Relaxed structures: TiRu3P2

One point defect at a time was put into TiRu3P2: Ru-on-P antisite (next to 8 Ru and 1 Ti); Ru vacancy (site 2 of 3). The perfect cell has 24 atoms. Its lattice was held, and the atoms relaxed.

A neutral Ru-on-P antisite (next to 8 Ru and 1 Ti) in TiRu3P2 (Pmc21), 24-atom cell, relaxed in r2SCAN:
24
Lattice="-3.7501 0 -6.2883 3.7501 0 -6.2883 3.7501 -6.8134 0" pbc="T T T"
Ru 1.81 -5.523 -10.458
Ru 1.876 -2.796 -9.794
Ti 0 -0.572 -9.432
Ru 3.75 -4.656 -8.753
P 1.877 -5.937 -8.068
P 5.623 -5.937 -8.068
P 3.75 -2.621 -7.818
P 0 -2.545 -7.785
Ru -1.888 -1.326 -7.379
Ru 1.888 -1.326 -7.379
Ru 1.965 -4.118 -6.589
Ru 5.536 -4.118 -6.589
Ti 0 -6.22 -6.223
Ti 3.75 -6.171 -6.247
Ru 3.75 -2.159 -5.503
Ru 0 -1.977 -5.49
P -1.896 -0.885 -4.961
P 1.896 -0.885 -4.961
Ru 0 -4.245 -4.89
P 3.75 -4.169 -4.56
Ru 1.94 -5.523 -4.169
Ru 1.874 -2.796 -3.505
Ti 0 -0.616 -3.117
Ru 3.75 -4.64 -2.274

A neutral Ru-on-P antisite (next to 8 Ru and 1 Ti) in TiRu3P2 (Pmc21), 24-atom cell, relaxed in PBEsol:
24
Lattice="-3.7352 0 -6.2079 3.7352 0 -6.2079 3.7352 -6.8088 0" pbc="T T T"
Ru 1.806 -5.521 -10.32
Ru 1.879 -2.812 -9.658
Ti 0 -0.565 -9.31
Ru 3.735 -4.662 -8.623
P 1.868 -5.933 -7.956
P 5.602 -5.933 -7.956
P 3.735 -2.603 -7.751
P 0 -2.539 -7.712
Ru -1.88 -1.319 -7.276
Ru 1.88 -1.319 -7.276
Ru 1.949 -4.082 -6.499
Ru 5.522 -4.082 -6.499
Ti 3.735 -6.189 -6.169
Ti 0 -6.234 -6.148
Ru 3.735 -2.16 -5.435
Ru 0 -1.988 -5.419
P -1.888 -0.882 -4.891
P 1.888 -0.882 -4.891
Ru 0 -4.248 -4.828
P 3.735 -4.183 -4.536
Ru 1.929 -5.521 -4.113
Ru 1.857 -2.812 -3.45
Ti 0 -0.599 -3.076
Ru 3.735 -4.64 -2.251

A neutral Ru vacancy (site 2 of 3) in TiRu3P2 (Pmc21), 24-atom cell, relaxed in r2SCAN:
23
Lattice="-3.7501 0 -6.2883 3.7501 0 -6.2883 3.7501 -6.8134 0" pbc="T T T"
Ru 1.875 -5.503 -10.527
Ru 1.875 -2.757 -9.78
Ti 0.05 -0.565 -9.458
Ru 3.714 -4.649 -8.621
P 1.875 -5.906 -8.064
P 5.625 -5.874 -8.121
P -0.004 -2.564 -7.831
P 3.754 -2.564 -7.831
Ru -1.875 -1.313 -7.395
Ru 1.875 -1.306 -7.337
Ru 5.625 -4.046 -6.645
Ti -0.06 -6.256 -6.287
Ti 3.81 -6.256 -6.287
Ru 1.875 -4.091 -6.283
Ru -0.023 -2.14 -5.503
Ru 3.774 -2.14 -5.503
P -1.875 -0.894 -4.967
P 1.875 -0.901 -4.969
P 0.111 -4.266 -4.634
P 3.639 -4.266 -4.634
Ru 1.875 -2.792 -3.623
Ti -0.05 -0.565 -3.17
Ru 3.786 -4.649 -2.333

A neutral Ru vacancy (site 2 of 3) in TiRu3P2 (Pmc21), 24-atom cell, relaxed in PBEsol:
23
Lattice="-3.7352 0 -6.2079 3.7352 0 -6.2079 3.7352 -6.8088 0" pbc="T T T"
Ru 1.868 -5.494 -10.375
Ru 1.868 -2.781 -9.651
Ti 0.053 -0.536 -9.339
Ru 3.71 -4.647 -8.507
P 5.603 -5.875 -8.009
P 1.868 -5.892 -7.936
P -0.014 -2.542 -7.781
P 3.749 -2.542 -7.781
Ru -1.868 -1.295 -7.268
Ru 1.868 -1.328 -7.244
Ru 5.603 -4.029 -6.538
Ru 1.868 -4.038 -6.27
Ti -0.061 -6.278 -6.2
Ti 3.796 -6.278 -6.2
Ru -0.013 -2.159 -5.44
Ru 3.748 -2.159 -5.44
P -1.868 -0.891 -4.882
P 1.868 -0.898 -4.882
P 0.126 -4.293 -4.595
P 3.609 -4.293 -4.595
Ru 1.868 -2.781 -3.524
Ti -0.053 -0.536 -3.131
Ru 3.761 -4.647 -2.299
